Relaxed structures from a DFT study of an O vacancy holding one H in amorphous In-Ga oxide (In:Ga = 1:5)

They can include metastable forms and reference structures, such as a clean host or a free molecule. Learned potentials proposed many of the starting structures, and made any amorphous part.

A periodic cell (Ga60HIn12O107, charge +1), relaxed in r2SCAN:
180
Lattice="13.0567 0 0 0 13.0567 0 0 0 13.0567" pbc="T T T"
Ga 11.341 1.057 0.091
O 5.216 10.57 0.133
O 12.5 2.477 0.214
O 12.444 10.224 0.19
Ga 9.637 5.223 0.364
O 1.521 0.392 0.645
O 6.083 5.313 0.616
In 7.202 10.344 0.616
O 4.407 0.344 0.948
Ga 12.195 4.152 0.863
O 12.845 7.397 0.895
O 9.855 8.644 0.939
Ga 5.202 2.003 1.222
O 3.405 5.481 1.194
Ga 2.413 3.979 1.277
Ga 2.865 8.862 1.542
O 10.784 0.318 1.643
O 0.699 4.73 1.563
Ga 9.592 11.918 1.615
O 2.05 10.502 1.731
Ga 2.817 0.773 1.812
O 8.635 6.144 1.77
O 4.458 7.947 1.822
O 10.679 4.431 1.856
In 11.658 9.178 1.852
O 3.512 2.564 2.003
O 7.829 12.013 2.139
O 7.328 9.006 2.229
Ga 6.877 5.48 2.262
Ga 0.51 6.507 2.31
Ga 8.826 7.907 2.309
O 2.02 7.528 2.547
O 6.392 1.67 2.57
O 10.79 10.99 2.631
Ga 3.414 6.346 2.838
O 7.738 4.024 3.021
Ga 5.783 8.354 3.047
Ga 11.696 12.642 3.234
Ga 6.984 0.012 3.343
O 5.162 4.545 3.41
O 13.015 8.98 3.409
Ga 1.119 10.452 3.368
O 2.366 4.817 3.517
O 0.355 12.089 3.463
O 2.685 0.336 3.565
In 9.679 4.482 3.635
O 6.58 6.752 3.578
O 10.108 7.983 3.595
O 12.51 1.397 3.73
Ga 6.316 3.095 3.833
O 5.402 12.222 3.782
O 12.986 6.144 4.019
O 4.991 9.339 4.33
Ga 1.097 0.929 4.405
Ga 3.455 3.561 4.371
Ga 4.266 0.436 4.527
O 4.007 6.967 4.455
O 9.734 2.6 4.576
O 2.363 10.202 4.647
O 4.73 2.181 4.657
Ga 0.795 4.456 4.746
O 10.59 13.001 4.68
O 1.758 2.724 4.787
Ga 5.362 5.785 4.925
O 7.526 0.681 4.996
Ga 12.963 7.784 4.972
Ga 11.361 1.901 5.089
O 12.105 3.804 5.128
Ga 3.347 8.583 5.344
Ga 9.991 8.646 5.275
Ga 5.168 10.907 5.251
O 6.878 3.41 5.603
O 9.626 5.308 5.57
O 9.169 10.262 5.592
Ga 8.333 2.24 5.668
O 1.571 7.834 5.757
O 11.757 8.99 5.756
O 4.271 4.48 5.856
Ga 9.991 11.886 5.946
O 1.097 0.08 6.053
O 4.252 12.571 6.084
O 6.746 10.992 6.174
O 6.442 6.297 6.342
In 2.283 11.414 6.397
Ga 11.286 4.843 6.472
O 1.59 4.92 6.467
O 8.79 7.877 6.534
O 3.938 10.003 6.522
Ga 8.276 6.048 6.638
Ga 5.22 3.107 6.72
O 12.1 6.491 6.686
O 11.477 1.35 6.889
Ga 7.838 9.587 6.924
In 6.914 12.891 6.934
Ga 2.026 6.638 7.065
O 3.732 7.333 7.081
O 3.568 2.312 7.261
Ga 12.175 9.968 7.286
O 8.933 12.693 7.282
Ga 0.094 0.747 7.449
O 8.765 2.405 7.434
O 11.152 11.469 7.382
Ga 2.232 3.512 7.484
O 0.895 10.211 7.515
O 6.1 1.606 7.612
Ga 5.484 7.273 7.61
O 6.26 8.925 7.715
O 0.822 2.422 7.897
O 11.275 3.94 8.027
O 8.233 5.014 8.178
Ga 10.52 2.3 8.338
In 4.174 0.654 8.36
O 5.738 3.975 8.389
Ga 12.204 7.04 8.446
In 4.659 10.221 8.44
O 3.058 11.97 8.388
Ga 7.428 3.168 8.47
O 8.88 10.078 8.47
O 11.513 8.78 8.573
O 5.739 12.151 8.648
O 1.021 6.751 8.668
Ga 9.66 11.755 8.694
O 0.385 12.687 8.862
O 2.512 4.244 9.266
O 5.626 6.858 9.383
Ga 9.808 8.76 9.39
In 1.591 10.88 9.402
H 9.557 1.666 9.558
Ga 0.21 2.806 9.579
O 10.919 6.455 9.65
O 11.855 1.672 9.716
O 3.135 9.499 9.705
Ga 5.471 5.085 9.813
O 8.264 7.786 9.789
In 8.762 5.774 10.039
Ga 1.523 5.634 10.056
O 8.248 12.233 10.111
O 4.27 1.785 10.249
Ga 6.548 11.688 10.236
O 10.736 12.014 10.221
O 7.41 2.356 10.285
O 0.038 4.494 10.317
O 5.838 9.992 10.326
Ga 12.344 12.935 10.282
O 9.946 4.008 10.417
O 1.492 1.977 10.665
Ga 6.609 8.238 10.663
Ga 3.063 3.136 10.841
Ga 11.42 5.064 10.763
O 6.976 5.007 10.883
O 0.227 11 10.926
Ga 5.889 1.637 11.072
O 13.009 8.042 11.084
O 10.371 9.264 11.111
Ga 9.116 2.579 11.179
O 4.34 4.535 11.178
Ga 12.171 9.591 11.492
Ga 9.418 12.386 11.492
O 5.864 12.867 11.538
In 3.939 9.492 11.616
O 2.065 6.169 11.705
O 5.146 7.795 11.786
O 2.975 11.495 11.928
O 12.654 0.229 12.089
O 9.786 1.078 12.103
O 9.205 6.454 12.068
O 7.627 8.972 12.143
Ga 9.306 8.264 12.282
Ga 0.997 1.706 12.443
Ga 6.909 4.195 12.514
Ga 0.958 7.491 12.46
O 11.407 5.121 12.59
In 4.242 6.168 12.553
O 5.926 2.565 12.703
O 2.329 3.079 12.705
Ga 4.513 12.168 12.673
O 8.655 3.675 12.793
O 2.435 8.602 12.829
In 1.101 11.425 12.982
O 9.039 11.406 12.971

A periodic cell (Ga60HIn12O107, charge +1), relaxed in HSE06:
180
Lattice="13.0567 0 0 0 13.0567 0 0 0 13.0567" pbc="T T T"
Ga 11.356 1.049 0.083
O 5.238 10.585 0.115
O 12.488 10.225 0.19
O 12.53 2.444 0.273
Ga 9.633 5.271 0.443
O 1.561 0.378 0.589
In 7.198 10.364 0.632
O 6.043 5.371 0.658
O 4.435 0.357 0.916
Ga 12.175 4.119 0.899
O 12.858 7.373 0.894
O 9.865 8.64 0.963
Ga 5.213 2.024 1.187
Ga 2.403 3.98 1.216
O 3.368 5.49 1.201
Ga 2.877 8.815 1.55
O 10.767 0.33 1.626
O 0.692 4.704 1.584
Ga 9.583 11.933 1.604
O 2.071 10.46 1.706
Ga 2.839 0.794 1.757
O 8.589 6.18 1.779
O 4.465 7.9 1.826
In 11.665 9.19 1.827
O 3.511 2.577 1.894
O 10.7 4.514 1.928
O 7.828 12.037 2.124
O 7.324 9.036 2.239
Ga 6.85 5.495 2.321
Ga 0.524 6.485 2.311
Ga 8.813 7.926 2.334
O 6.404 1.728 2.531
O 2.029 7.505 2.578
O 10.798 10.997 2.582
Ga 3.421 6.307 2.878
Ga 5.779 8.363 3.037
O 7.747 4.053 3.078
Ga 11.703 12.642 3.191
Ga 6.97 0.06 3.294
Ga 1.13 10.477 3.325
O 5.217 4.619 3.419
O 13.011 9.016 3.385
O 0.365 12.107 3.379
O 2.669 0.389 3.506
O 2.38 4.807 3.586
O 6.604 6.807 3.622
O 10.094 7.969 3.613
O 12.52 1.41 3.692
In 9.676 4.456 3.702
O 5.397 12.258 3.711
Ga 6.305 3.107 3.858
O 13.007 6.179 4.037
O 4.88 9.377 4.223
Ga 1.1 0.947 4.376
Ga 4.252 0.445 4.466
Ga 3.411 3.564 4.506
O 4.014 6.967 4.49
O 4.686 2.196 4.567
O 10.598 12.988 4.623
O 9.715 2.596 4.67
O 2.303 10.182 4.652
Ga 0.772 4.486 4.787
O 7.466 0.731 4.946
O 1.721 2.733 4.856
Ga 13.005 7.849 4.926
Ga 11.37 1.899 5.042
Ga 5.383 5.801 4.957
O 12.082 3.829 5.136
Ga 5.111 10.905 5.17
Ga 3.32 8.577 5.327
Ga 9.999 8.629 5.286
O 9.165 10.24 5.547
O 6.867 3.378 5.637
O 9.611 5.304 5.615
Ga 8.305 2.204 5.756
O 1.569 7.834 5.792
O 11.766 8.958 5.782
O 4.337 4.469 5.898
Ga 9.975 11.862 5.87
O 1.125 0.052 5.996
O 4.199 12.499 5.968
O 6.699 10.945 6.072
O 6.457 6.292 6.386
In 2.271 11.38 6.383
Ga 11.258 4.804 6.538
O 1.603 4.931 6.498
O 3.919 9.964 6.507
O 8.793 7.918 6.562
Ga 8.297 6.112 6.657
O 11.572 1.306 6.796
Ga 5.286 3.109 6.813
O 12.039 6.438 6.796
In 6.816 12.836 6.825
Ga 7.838 9.638 6.911
Ga 2.007 6.653 7.121
O 3.727 7.297 7.149
O 8.831 12.684 7.079
O 3.574 2.365 7.293
Ga 12.122 9.977 7.312
O 11.112 11.494 7.339
Ga 0.159 0.71 7.398
O 5.97 1.479 7.526
O 8.756 2.429 7.528
Ga 2.215 3.518 7.518
O 0.844 10.247 7.536
Ga 5.487 7.285 7.634
O 6.265 8.937 7.715
O 0.834 2.386 7.91
O 11.241 3.816 8.041
Ga 10.595 2.115 8.248
O 8.324 5.149 8.249
O 3.023 12.02 8.338
In 4.164 0.67 8.361
In 4.66 10.211 8.412
O 8.841 10.262 8.445
O 5.88 3.919 8.471
Ga 12.146 7.032 8.521
Ga 7.657 3.385 8.633
O 11.431 8.776 8.591
Ga 9.644 12.037 8.635
O 5.716 12.093 8.607
O 0.983 6.732 8.711
H 9.884 0.769 8.916
O 0.341 12.715 8.867
O 2.508 4.235 9.3
O 5.706 6.849 9.393
Ga 9.741 8.992 9.405
In 1.588 10.927 9.386
Ga 0.242 2.706 9.6
O 10.969 6.316 9.745
O 3.144 9.569 9.698
O 11.806 1.699 9.806
Ga 5.525 5.096 9.844
O 8.301 7.884 9.835
Ga 1.474 5.593 10.078
In 8.842 5.888 10.111
O 8.226 12.315 10.112
O 4.326 1.828 10.233
Ga 6.552 11.696 10.189
O 7.544 2.302 10.327
O 0.048 4.385 10.342
O 5.848 10.002 10.329
O 10.737 11.926 10.267
Ga 12.29 12.931 10.286
O 9.83 3.861 10.383
O 1.546 1.902 10.654
Ga 11.387 4.819 10.721
Ga 6.617 8.28 10.689
Ga 3.093 3.141 10.837
O 7.062 4.957 10.874
O 0.261 11.027 10.933
Ga 5.948 1.647 11.04
O 13.031 8.105 11.084
O 10.376 9.291 11.143
O 4.37 4.581 11.194
Ga 9.018 2.671 11.471
Ga 12.178 9.638 11.485
Ga 9.408 12.386 11.478
O 5.853 12.88 11.487
In 3.941 9.508 11.606
O 2.019 6.148 11.713
O 5.126 7.802 11.758
O 2.999 11.48 11.939
O 12.648 0.235 12.082
O 9.795 1.101 12.089
O 9.226 6.479 12.121
O 7.623 8.973 12.188
Ga 9.312 8.295 12.303
Ga 0.999 1.691 12.419
Ga 0.95 7.503 12.45
O 2.293 3.113 12.642
Ga 6.841 4.275 12.552
O 11.315 4.924 12.561
In 4.178 6.227 12.569
O 5.951 2.589 12.671
Ga 4.54 12.176 12.651
O 2.494 8.524 12.831
O 8.579 3.742 12.95
In 1.133 11.422 12.973
O 9.016 11.431 12.965

A periodic cell (Ga60HIn12O107, charge +1), relaxed in r2SCAN:
180
Lattice="13.0567 0 0 0 13.0567 0 0 0 13.0567" pbc="T T T"
O 4.983 10.506 0.049
O 12.754 2.799 0.228
O 12.335 10.15 0.202
In 0.867 11.595 0.17
In 7.019 10.311 0.42
Ga 9.687 5.314 0.477
O 1.747 0.458 0.64
O 6.009 5.243 0.739
O 4.575 0.354 0.896
O 0.113 6.537 0.923
Ga 6.294 1.152 1.036
O 9.611 8.682 0.959
Ga 12.466 4.556 1.063
Ga 9.251 12.636 1.066
O 3.136 5.558 1.282
O 10.703 0.761 1.388
Ga 2.371 3.916 1.393
Ga 2.987 8.91 1.5
O 2.148 10.526 1.645
O 4.483 7.825 1.736
O 7.458 12.789 1.685
Ga 3.056 1.009 1.783
O 8.604 6.196 1.753
O 10.818 4.683 1.942
In 11.069 9.78 1.903
O 7.172 9.393 2.225
O 0.73 4.155 2.285
O 3.318 2.723 2.421
Ga 6.858 5.576 2.392
Ga 8.514 7.977 2.389
O 10.121 11.549 2.36
O 12.961 11.811 2.409
Ga 0.355 7.323 2.557
O 6.471 1.81 2.737
Ga 3.413 6.405 2.912
O 2.132 7.849 2.862
O 12.761 9.021 2.874
Ga 11.497 12.848 2.861
Ga 5.693 8.497 2.987
Ga 0.938 10.453 3.063
O 7.771 4.151 3.18
O 6.927 7.173 3.375
Ga 7.055 0.165 3.477
O 2.652 0.288 3.48
O 9.964 8.357 3.48
O 12.608 1.321 3.603
O 5.294 4.837 3.639
In 9.744 4.478 3.656
O 4.537 9.658 3.838
O 5.515 12.309 3.792
Ga 6.304 3.248 3.936
O 2.543 5.073 3.931
O 12.96 6.339 4.064
Ga 0.753 4.452 4.228
Ga 3.435 3.469 4.343
Ga 1.201 1.091 4.37
O 4.214 7.205 4.431
Ga 4.234 0.416 4.475
O 1.837 10.195 4.607
O 10.736 13.014 4.601
O 4.749 2.138 4.701
O 9.763 2.623 4.705
O 1.724 2.792 4.839
Ga 11.411 1.833 4.928
Ga 3.061 8.706 4.92
O 12.129 3.865 4.957
O 7.785 0.527 5.099
Ga 5.057 10.872 5.115
Ga 10.005 8.742 5.223
Ga 4.967 5.798 5.376
Ga 12.957 7.532 5.486
O 9.767 5.408 5.565
O 9.204 10.35 5.599
O 6.925 3.256 5.725
O 11.82 9.001 5.705
Ga 8.386 2.155 5.821
O 1.021 0.003 5.89
O 1.673 7.769 5.916
Ga 10.008 11.984 5.887
O 4.079 12.367 5.907
O 4.225 4.24 6.003
O 6.67 10.832 6.007
Ga 11.453 4.933 6.322
O 6.533 6.222 6.334
O 3.81 9.797 6.335
O 8.802 7.908 6.445
In 2.195 11.34 6.355
Ga 8.371 6.059 6.633
O 11.599 1.32 6.728
O 1.516 4.873 6.655
Ga 5.31 2.933 6.861
O 12.191 6.54 6.88
Ga 7.814 9.537 6.855
In 6.89 12.68 6.913
O 3.999 6.717 7.116
Ga 2.192 6.486 7.158
Ga 12.142 10.005 7.281
O 8.934 12.715 7.265
Ga 0.168 0.644 7.381
O 3.584 2.194 7.356
O 11.151 11.524 7.364
Ga 2.276 3.445 7.467
O 6.01 1.316 7.562
O 8.914 2.344 7.621
O 0.837 10.26 7.59
Ga 5.667 7.156 7.699
O 6.228 8.877 7.685
O 0.87 2.288 7.905
O 11.311 3.947 7.862
Ga 10.708 2.204 8.078
O 8.425 5.122 8.245
In 4.492 10.05 8.311
O 2.973 11.935 8.328
O 8.905 10.019 8.363
In 4.18 0.562 8.461
O 5.995 3.807 8.493
O 5.614 11.902 8.525
O 11.528 8.831 8.613
Ga 9.609 11.714 8.65
Ga 12.402 7.199 8.727
Ga 7.821 3.353 8.797
O 1.153 6.728 8.791
O 0.324 12.778 8.952
O 2.614 4.078 9.336
Ga 9.769 8.74 9.367
O 10.965 6.368 9.52
O 5.767 6.716 9.454
In 1.539 10.976 9.504
O 11.677 1.698 9.597
Ga 0.335 2.492 9.633
Ga 11.313 4.586 9.61
O 2.978 9.449 9.645
O 8.254 7.76 9.769
Ga 5.555 4.935 9.887
O 8.049 12.037 9.91
Ga 1.514 5.388 10.039
O 13.03 4.258 10.152
In 8.821 5.817 10.241
Ga 6.359 11.497 10.156
O 10.502 12.213 10.231
O 4.449 1.729 10.305
O 7.725 2.188 10.323
O 9.769 3.822 10.261
O 5.659 9.815 10.264
Ga 12.238 12.816 10.397
Ga 6.492 8.12 10.657
O 1.618 1.879 10.77
Ga 3.216 3.046 10.934
O 13.049 11.035 10.888
Ga 6.144 1.508 11.026
O 7.074 4.845 10.954
O 12.993 7.975 11.135
O 10.331 9.237 11.086
O 4.465 4.449 11.289
Ga 9.029 12.361 11.394
Ga 12.132 9.526 11.535
O 5.78 12.709 11.475
In 3.76 9.388 11.569
Ga 9.31 2.498 11.703
O 2.044 5.936 11.673
O 4.982 7.688 11.745
O 2.742 11.456 11.867
O 12.617 0.405 12.115
H 11.417 4.149 12.115
O 9.306 6.507 12.138
O 7.484 8.838 12.087
Ga 9.227 8.319 12.292
O 8.666 0.753 12.448
Ga 0.969 7.228 12.436
Ga 1.079 1.776 12.564
O 11.446 5.006 12.561
Ga 4.29 12.146 12.612
O 6.211 2.347 12.711
Ga 6.888 4.135 12.655
In 4.216 6.079 12.691
O 2.52 3.045 12.807
Ga 11.302 1.669 12.89
O 2.381 8.393 12.887
O 8.825 11.257 12.862
O 8.674 3.791 12.988

A periodic cell (Ga60HIn12O107, charge +1), relaxed in HSE06:
180
Lattice="13.0567 0 0 0 13.0567 0 0 0 13.0567" pbc="T T T"
O 5.02 10.508 0.024
O 12.749 2.79 0.23
O 12.352 10.202 0.193
In 0.91 11.593 0.216
In 7.03 10.264 0.391
Ga 9.682 5.307 0.473
O 1.744 0.467 0.65
O 6.015 5.249 0.726
O 4.583 0.361 0.908
O 0.102 6.525 0.919
O 9.632 8.676 0.944
Ga 6.292 1.173 1.061
Ga 12.451 4.543 1.061
Ga 9.249 12.642 1.062
O 3.162 5.561 1.276
O 10.713 0.75 1.381
Ga 2.385 3.927 1.391
Ga 2.966 8.884 1.502
O 8.589 6.209 1.722
O 2.153 10.505 1.672
O 7.488 12.857 1.714
Ga 3.059 1.023 1.782
O 4.478 7.844 1.759
In 11.077 9.782 1.877
O 10.806 4.689 1.951
O 7.184 9.392 2.202
O 0.731 4.158 2.261
O 10.141 11.542 2.332
O 3.314 2.729 2.418
Ga 6.858 5.589 2.382
Ga 8.523 7.979 2.375
O 12.982 11.805 2.442
Ga 0.337 7.31 2.546
O 6.446 1.829 2.761
O 2.109 7.821 2.834
Ga 3.403 6.404 2.917
O 12.753 9.014 2.851
Ga 11.502 12.834 2.851
Ga 5.707 8.516 2.978
Ga 0.937 10.427 3.082
O 7.769 4.163 3.175
O 6.928 7.186 3.36
Ga 7.063 0.197 3.496
O 2.658 0.304 3.476
O 9.957 8.37 3.47
O 12.601 1.302 3.608
O 5.311 4.869 3.627
In 9.735 4.454 3.652
O 5.535 12.327 3.812
Ga 6.29 3.274 3.939
O 2.533 5.056 3.912
O 4.581 9.643 3.893
O 12.962 6.335 4.057
Ga 0.737 4.435 4.188
Ga 1.198 1.084 4.363
Ga 3.412 3.467 4.37
O 4.178 7.196 4.447
Ga 4.237 0.423 4.47
O 1.851 10.172 4.616
O 10.723 12.999 4.591
O 4.728 2.147 4.707
O 9.762 2.62 4.715
O 1.701 2.79 4.815
Ga 11.397 1.806 4.918
O 12.124 3.861 4.936
Ga 3.083 8.705 4.971
O 7.792 0.537 5.118
Ga 5.074 10.89 5.131
Ga 9.998 8.748 5.21
Ga 4.987 5.807 5.361
O 9.754 5.398 5.548
Ga 12.964 7.517 5.479
O 9.197 10.349 5.598
O 6.919 3.259 5.717
O 11.816 8.978 5.703
Ga 8.379 2.167 5.827
O 1.03 0.011 5.89
O 1.668 7.764 5.935
Ga 10.002 11.978 5.888
O 4.061 12.359 5.882
O 4.253 4.255 5.987
O 6.67 10.85 6.048
Ga 11.437 4.915 6.295
O 6.534 6.238 6.335
In 2.199 11.347 6.345
O 8.799 7.911 6.428
O 3.81 9.812 6.366
Ga 8.372 6.067 6.626
O 11.609 1.314 6.716
O 1.551 4.869 6.686
Ga 5.316 2.949 6.868
O 12.186 6.513 6.853
Ga 7.819 9.536 6.863
In 6.904 12.692 6.936
O 3.997 6.736 7.14
Ga 2.198 6.487 7.176
Ga 12.137 9.992 7.269
O 8.94 12.709 7.274
Ga 0.177 0.652 7.378
O 3.59 2.232 7.386
O 11.142 11.503 7.355
O 5.979 1.305 7.535
Ga 2.267 3.452 7.528
O 8.911 2.342 7.624
O 0.827 10.282 7.567
Ga 5.666 7.162 7.703
O 6.228 8.88 7.691
O 11.296 3.937 7.837
O 0.867 2.287 7.926
Ga 10.708 2.192 8.058
O 8.429 5.138 8.238
In 4.508 10.068 8.319
O 2.956 11.975 8.315
O 8.92 10.012 8.36
In 4.172 0.582 8.463
O 6.024 3.801 8.5
O 5.599 11.918 8.541
O 11.528 8.805 8.591
Ga 12.377 7.164 8.674
Ga 9.615 11.704 8.65
Ga 7.857 3.366 8.825
O 1.126 6.719 8.794
O 0.31 12.793 8.949
O 2.592 4.084 9.372
Ga 9.783 8.744 9.373
O 10.966 6.345 9.507
O 5.791 6.71 9.454
In 1.527 10.986 9.462
O 11.657 1.704 9.583
Ga 0.314 2.477 9.649
Ga 11.29 4.561 9.585
O 2.997 9.511 9.656
O 8.272 7.766 9.775
Ga 5.575 4.931 9.887
O 8.048 12.011 9.916
O 13.002 4.248 10.139
Ga 1.475 5.388 10.053
O 9.732 3.815 10.226
In 8.821 5.827 10.232
Ga 6.351 11.509 10.163
O 10.497 12.208 10.228
O 4.444 1.741 10.307
O 7.714 2.182 10.334
O 5.674 9.818 10.269
Ga 12.239 12.791 10.402
Ga 6.489 8.119 10.655
O 1.606 1.89 10.782
O 13.048 11.023 10.839
Ga 3.209 3.054 10.946
Ga 6.131 1.518 11.037
O 7.088 4.842 10.952
O 10.348 9.235 11.088
O 12.989 7.981 11.18
O 4.473 4.457 11.281
Ga 9.027 12.352 11.392
Ga 12.151 9.539 11.54
O 5.769 12.723 11.47
In 3.757 9.398 11.577
Ga 9.307 2.493 11.697
O 2.031 5.931 11.675
O 4.963 7.692 11.732
O 2.752 11.451 11.933
O 12.617 0.408 12.101
H 11.397 4.12 12.131
O 9.334 6.491 12.12
O 7.496 8.785 12.091
Ga 9.248 8.297 12.281
O 8.693 0.74 12.444
Ga 0.972 7.223 12.449
Ga 1.074 1.776 12.569
O 11.431 4.977 12.568
Ga 4.311 12.146 12.633
O 6.22 2.348 12.723
Ga 6.895 4.136 12.652
In 4.226 6.074 12.679
O 2.52 3.047 12.809
Ga 11.304 1.657 12.882
O 2.383 8.397 12.882
O 8.791 11.262 12.865
O 8.673 3.788 12.984
